Relaxed structures: P63mc BeO(10-10) on P63/mmc InSe(0001)

7 cells of BeO(10-10) on 6 of InSe(0001), with [2-423] along [1-100]; the film is strained by +4.5% and −2.0% in the plane and −0.1% along its normal. The learned potential PET-MAD placed the film on the substrate, for up to three pairs of terminations. DFT then relaxed up to 6 Å on each side of the interface, with the rest of the substrate held and the rest of the film rigid, and the same atoms of each slab alone.

The interface (98 Be, 36 In, 98 O and 36 Se atoms), relaxed in r2SCAN+rVV10:
268
Lattice="0 6.9726 0 -12.0769 0 0 0 0 53.76" pbc="T T F"
Se -12.07 2.33 7.017
Se -8.045 2.33 7.017
Se -4.019 2.33 7.017
Se -10.058 5.816 7.017
Se -6.032 5.816 7.017
Se -2.006 5.816 7.017
In -10.058 1.17 8.287
In -6.033 1.17 8.287
In -2.007 1.17 8.287
In -12.071 4.656 8.287
In -8.045 4.656 8.287
In -4.02 4.656 8.287
In -10.064 1.162 11.084
In -6.038 1.162 11.084
In -2.013 1.162 11.084
In -8.051 4.648 11.084
In -4.026 4.648 11.084
In 0 4.648 11.084
Se -8.051 2.324 12.352
Se -4.026 2.324 12.352
Se 0 2.324 12.352
Se -10.064 5.81 12.352
Se -6.038 5.81 12.352
Se -2.013 5.81 12.352
Se -10.064 1.162 15.481
Se -6.038 1.162 15.481
Se -2.013 1.162 15.481
Se -8.051 4.648 15.481
Se -4.026 4.648 15.481
Se 0 4.648 15.481
In -8.051 2.324 16.749
In -4.026 2.324 16.749
In 0 2.324 16.749
In -10.064 5.81 16.749
In -6.038 5.81 16.749
In -2.013 5.81 16.749
In -8.051 2.324 19.54
In -4.026 2.324 19.54
In 0 2.324 19.54
In -10.064 5.81 19.54
In -6.038 5.81 19.54
In -2.013 5.81 19.54
Se -10.064 1.162 20.807
Se -6.038 1.162 20.807
Se -2.013 1.162 20.807
Se -8.051 4.648 20.807
Se -4.026 4.648 20.807
Se 0 4.648 20.807
Se -8.051 2.324 23.936
Se -4.026 2.324 23.936
Se 0 2.324 23.936
Se -10.064 5.81 23.936
Se -6.038 5.81 23.936
Se -2.013 5.81 23.936
In -10.065 1.162 25.167
In -6.037 1.166 25.206
In -2.014 1.158 25.222
In -4.026 4.648 25.224
In -0.001 4.645 25.201
In -8.05 4.653 25.176
In -10.078 1.151 27.91
In -8.069 4.676 27.933
In -2.008 1.136 28.034
In -6.063 1.187 28.004
In -12.065 4.619 27.981
In -4.034 4.652 28.045
Se -12.044 2.286 29.238
Se -8.111 2.36 29.188
Se -10.063 5.825 29.196
Se -4.03 2.314 29.303
Se -6.08 5.834 29.26
Se -1.983 5.768 29.292
O -9.07 0.19 32.148
O -2.168 1.186 32.138
O -3.899 6.166 32.144
O -7.334 2.171 32.183
O -0.457 3.192 32.172
O -5.617 4.162 32.152
O -10.807 5.17 32.17
Be -5.034 0.173 32.348
Be -10.206 1.172 32.348
Be -3.314 2.17 32.306
Be -8.473 3.155 32.347
Be -6.75 5.153 32.329
Be -1.59 4.174 32.35
Be -11.939 6.155 32.36
O -11.623 0.659 32.819
Be -7.751 0.783 32.785
O -4.718 1.645 32.827
Be -0.862 1.793 32.776
O -9.895 2.646 32.818
Be -6.019 2.778 32.788
O -3.001 3.643 32.814
Be -11.21 3.782 32.788
O -8.169 4.636 32.807
Be -4.303 4.773 32.769
O -1.275 5.642 32.836
Be -9.479 5.771 32.773
O -6.445 6.624 32.829
Be -2.582 6.773 32.77
O -3.002 0.161 34.429
O -8.178 1.153 34.438
O -1.279 2.151 34.431
O -6.449 3.151 34.438
O -11.628 4.144 34.439
O -4.725 5.141 34.43
O -9.901 6.137 34.432
Be -11.174 0.268 34.46
Be -4.273 1.264 34.454
Be -9.448 2.258 34.459
Be -2.553 3.253 34.452
Be -7.72 4.25 34.456
Be -0.826 5.248 34.462
Be -5.999 6.242 34.457
O -5.582 0.653 35.193
Be -1.716 0.788 35.187
O -10.758 1.65 35.192
Be -6.888 1.784 35.189
O -3.858 2.645 35.193
Be -12.068 2.779 35.188
O -9.032 3.641 35.19
Be -5.161 3.778 35.189
O -2.134 4.636 35.192
Be -10.339 4.772 35.188
O -7.309 5.632 35.192
Be -3.439 5.769 35.185
O -0.406 6.631 35.194
Be -8.614 6.763 35.19
O -9.033 0.153 36.743
Be -5.153 0.282 36.747
O -2.132 1.149 36.743
Be -10.329 1.278 36.747
O -7.307 2.146 36.743
Be -3.428 2.274 36.747
O -0.406 3.142 36.743
Be -8.604 3.27 36.747
O -5.582 4.138 36.743
Be -1.702 4.266 36.747
O -10.758 5.134 36.743
Be -6.878 5.262 36.747
O -3.857 6.13 36.743
Be -12.054 6.258 36.747
O -11.621 0.652 37.529
Be -7.741 0.78 37.525
O -4.72 1.648 37.529
Be -0.84 1.776 37.525
O -9.895 2.644 37.529
Be -6.016 2.772 37.525
O -2.994 3.64 37.529
Be -11.191 3.768 37.525
O -8.17 4.636 37.529
Be -4.29 4.764 37.525
O -1.269 5.632 37.529
Be -9.466 5.76 37.525
O -6.445 6.628 37.529
Be -2.565 6.756 37.525
O -2.994 0.153 39.069
Be -11.191 0.282 39.074
O -8.17 1.149 39.069
Be -4.29 1.278 39.074
O -1.269 2.146 39.069
Be -9.466 2.274 39.074
O -6.445 3.142 39.069
Be -2.565 3.27 39.074
O -11.621 4.138 39.069
Be -7.741 4.266 39.074
O -4.72 5.134 39.069
Be -0.84 5.262 39.074
O -9.895 6.13 39.069
Be -6.016 6.258 39.074
O -5.582 0.652 39.856
Be -1.702 0.78 39.852
O -10.758 1.648 39.856
Be -6.878 1.776 39.852
O -3.857 2.644 39.856
Be -12.054 2.772 39.852
O -9.033 3.64 39.856
Be -5.153 3.768 39.852
O -2.132 4.636 39.856
Be -10.329 4.764 39.852
O -7.307 5.632 39.856
Be -3.428 5.76 39.852
O -0.406 6.628 39.856
Be -8.604 6.756 39.852
O -9.033 0.153 41.396
Be -5.153 0.282 41.4
O -2.132 1.149 41.396
Be -10.329 1.278 41.4
O -7.307 2.146 41.396
Be -3.428 2.274 41.4
O -0.406 3.142 41.396
Be -8.604 3.27 41.4
O -5.582 4.138 41.396
Be -1.702 4.266 41.4
O -10.758 5.134 41.396
Be -6.878 5.262 41.4
O -3.857 6.13 41.396
Be -12.054 6.258 41.4
O -11.621 0.652 42.183
Be -7.741 0.78 42.178
O -4.72 1.648 42.183
Be -0.84 1.776 42.178
O -9.895 2.644 42.183
Be -6.016 2.772 42.178
O -2.994 3.64 42.183
Be -11.191 3.768 42.178
O -8.17 4.636 42.183
Be -4.29 4.764 42.178
O -1.269 5.632 42.183
Be -9.466 5.76 42.178
O -6.445 6.628 42.183
Be -2.565 6.756 42.178
O -2.997 0.157 43.727
Be -11.202 0.291 43.734
O -8.173 1.153 43.727
Be -4.301 1.287 43.734
O -1.272 2.149 43.727
Be -9.477 2.283 43.734
O -6.448 3.146 43.727
Be -2.576 3.279 43.734
O -11.623 4.142 43.727
Be -7.752 4.275 43.734
O -4.722 5.138 43.727
Be -0.851 5.271 43.734
O -9.898 6.134 43.727
Be -6.027 6.267 43.734
O -5.591 0.661 44.489
Be -1.687 0.767 44.458
O -10.767 1.657 44.489
Be -6.863 1.763 44.458
O -3.866 2.653 44.489
Be -12.039 2.759 44.458
O -9.042 3.649 44.489
Be -5.137 3.755 44.458
O -2.141 4.645 44.489
Be -10.313 4.751 44.458
O -7.316 5.641 44.489
Be -3.412 5.747 44.458
O -0.415 6.637 44.489
Be -8.588 6.743 44.458
O -9.039 0.16 46.089
Be -5.168 0.294 46.142
O -2.138 1.156 46.089
Be -10.344 1.291 46.142
O -7.313 2.152 46.089
Be -3.443 2.287 46.142
O -0.412 3.148 46.089
Be -8.619 3.283 46.142
O -5.588 4.144 46.089
Be -1.718 4.279 46.142
O -10.764 5.14 46.089
Be -6.894 5.275 46.142
O -3.863 6.136 46.089
Be -12.07 6.271 46.142
Be -7.616 0.672 46.551
Be -0.715 1.668 46.551
Be -5.891 2.664 46.551
Be -11.067 3.66 46.551
Be -4.166 4.656 46.551
Be -9.341 5.652 46.551
Be -2.44 6.648 46.551
O -11.661 0.687 46.764
O -4.76 1.683 46.764
O -9.935 2.679 46.764
O -3.034 3.675 46.764
O -8.21 4.671 46.764
O -1.309 5.668 46.764
O -6.485 6.664 46.764

The strained slab of P63mc BeO(10-10) alone (98 Be and 98 O atoms), relaxed in r2SCAN+rVV10:
196
Lattice="0 6.9726 0 -12.0769 0 0 0 0 28" pbc="T T F"
O -9.071 0.187 6.689
O -2.17 1.183 6.689
O -7.346 2.18 6.689
O -0.445 3.176 6.689
O -5.62 4.172 6.689
O -10.796 5.168 6.689
O -3.895 6.164 6.689
Be -5.026 0.171 6.894
Be -10.201 1.167 6.893
Be -3.3 2.163 6.893
Be -8.476 3.159 6.893
Be -1.575 4.155 6.893
Be -6.751 5.151 6.893
Be -11.927 6.147 6.893
Be -7.754 0.79 7.305
Be -0.853 1.786 7.305
Be -6.029 2.782 7.306
Be -11.204 3.778 7.305
Be -4.304 4.774 7.305
Be -9.479 5.771 7.305
Be -2.578 6.766 7.306
O -11.62 0.652 7.361
O -4.719 1.648 7.361
O -9.895 2.644 7.361
O -2.994 3.64 7.361
O -8.17 4.637 7.361
O -1.269 5.632 7.361
O -6.445 6.629 7.361
O -3.002 0.161 8.972
Be -11.175 0.267 8.997
O -8.178 1.157 8.972
Be -4.274 1.263 8.997
O -1.277 2.153 8.972
Be -9.45 2.259 8.997
O -6.452 3.149 8.972
Be -2.549 3.255 8.997
O -11.628 4.145 8.972
Be -7.725 4.251 8.997
O -4.727 5.141 8.972
Be -0.824 5.247 8.997
O -9.903 6.137 8.972
Be -6 6.243 8.997
O -5.583 0.653 9.732
Be -1.714 0.789 9.724
O -10.759 1.649 9.732
Be -6.89 1.785 9.724
O -3.858 2.645 9.732
Be -12.066 2.781 9.724
O -9.033 3.641 9.732
Be -5.164 3.777 9.724
O -2.132 4.638 9.732
Be -10.34 4.773 9.724
O -7.308 5.633 9.732
Be -3.439 5.769 9.724
O -0.407 6.629 9.732
Be -8.615 6.765 9.724
O -9.032 0.153 11.281
Be -5.153 0.281 11.285
O -2.131 1.149 11.281
Be -10.329 1.277 11.285
O -7.307 2.145 11.281
Be -3.427 2.273 11.285
O -0.406 3.141 11.281
Be -8.603 3.269 11.285
O -5.582 4.137 11.281
Be -1.702 4.266 11.285
O -10.758 5.133 11.281
Be -6.878 5.262 11.285
O -3.857 6.129 11.281
Be -12.054 6.258 11.285
O -11.62 0.652 12.067
Be -7.741 0.78 12.063
O -4.719 1.648 12.067
Be -0.84 1.776 12.063
O -9.895 2.644 12.067
Be -6.015 2.772 12.063
O -2.994 3.64 12.067
Be -11.191 3.768 12.063
O -8.17 4.636 12.067
Be -4.29 4.764 12.063
O -1.269 5.632 12.067
Be -9.466 5.76 12.063
O -6.444 6.628 12.067
Be -2.565 6.756 12.063
O -2.994 0.153 13.607
Be -11.191 0.281 13.611
O -8.17 1.149 13.607
Be -4.29 1.277 13.611
O -1.269 2.145 13.607
Be -9.466 2.273 13.611
O -6.444 3.141 13.607
Be -2.565 3.269 13.611
O -11.62 4.137 13.607
Be -7.741 4.266 13.611
O -4.719 5.133 13.607
Be -0.84 5.262 13.611
O -9.895 6.129 13.607
Be -6.015 6.258 13.611
O -5.582 0.652 14.394
Be -1.702 0.78 14.389
O -10.758 1.648 14.394
Be -6.878 1.776 14.389
O -3.857 2.644 14.394
Be -12.054 2.772 14.389
O -9.032 3.64 14.394
Be -5.153 3.768 14.389
O -2.131 4.636 14.394
Be -10.329 4.764 14.389
O -7.307 5.632 14.394
Be -3.427 5.76 14.389
O -0.406 6.628 14.394
Be -8.603 6.756 14.389
O -9.032 0.153 15.934
Be -5.153 0.281 15.938
O -2.131 1.149 15.934
Be -10.329 1.277 15.938
O -7.307 2.145 15.934
Be -3.427 2.273 15.938
O -0.406 3.141 15.934
Be -8.603 3.269 15.938
O -5.582 4.137 15.934
Be -1.702 4.266 15.938
O -10.758 5.133 15.934
Be -6.878 5.262 15.938
O -3.857 6.129 15.934
Be -12.054 6.258 15.938
O -11.62 0.652 16.72
Be -7.741 0.78 16.716
O -4.719 1.648 16.72
Be -0.84 1.776 16.716
O -9.895 2.644 16.72
Be -6.015 2.772 16.716
O -2.994 3.64 16.72
Be -11.191 3.768 16.716
O -8.17 4.636 16.72
Be -4.29 4.764 16.716
O -1.269 5.632 16.72
Be -9.466 5.76 16.716
O -6.444 6.628 16.72
Be -2.565 6.756 16.716
O -2.997 0.157 18.265
Be -11.202 0.291 18.272
O -8.173 1.153 18.265
Be -4.301 1.287 18.272
O -1.272 2.149 18.265
Be -9.477 2.283 18.272
O -6.447 3.145 18.265
Be -2.576 3.279 18.272
O -11.623 4.141 18.265
Be -7.752 4.275 18.272
O -4.722 5.137 18.265
Be -0.85 5.271 18.272
O -9.898 6.133 18.265
Be -6.026 6.267 18.272
O -5.591 0.661 19.027
Be -1.687 0.766 18.995
O -10.767 1.657 19.027
Be -6.862 1.762 18.995
O -3.866 2.653 19.027
Be -12.038 2.758 18.995
O -9.041 3.649 19.027
Be -5.137 3.754 18.995
O -2.14 4.645 19.027
Be -10.313 4.75 18.995
O -7.316 5.641 19.027
Be -3.412 5.747 18.995
O -0.415 6.637 19.027
Be -8.588 6.743 18.995
O -9.038 0.159 20.627
O -2.137 1.155 20.627
O -7.313 2.151 20.627
O -0.412 3.147 20.627
O -5.588 4.144 20.627
O -10.764 5.14 20.627
O -3.862 6.136 20.627
Be -5.168 0.294 20.68
Be -10.344 1.29 20.68
Be -3.443 2.286 20.68
Be -8.619 3.282 20.68
Be -1.718 4.278 20.68
Be -6.894 5.275 20.68
Be -12.069 6.271 20.68
Be -7.616 0.671 21.088
Be -0.715 1.667 21.088
Be -5.89 2.663 21.088
Be -11.066 3.659 21.088
Be -4.165 4.656 21.088
Be -9.341 5.652 21.088
Be -2.44 6.648 21.088
O -11.66 0.687 21.302
O -4.759 1.683 21.302
O -9.935 2.679 21.302
O -3.034 3.675 21.302
O -8.21 4.671 21.302
O -1.309 5.667 21.302
O -6.484 6.663 21.302
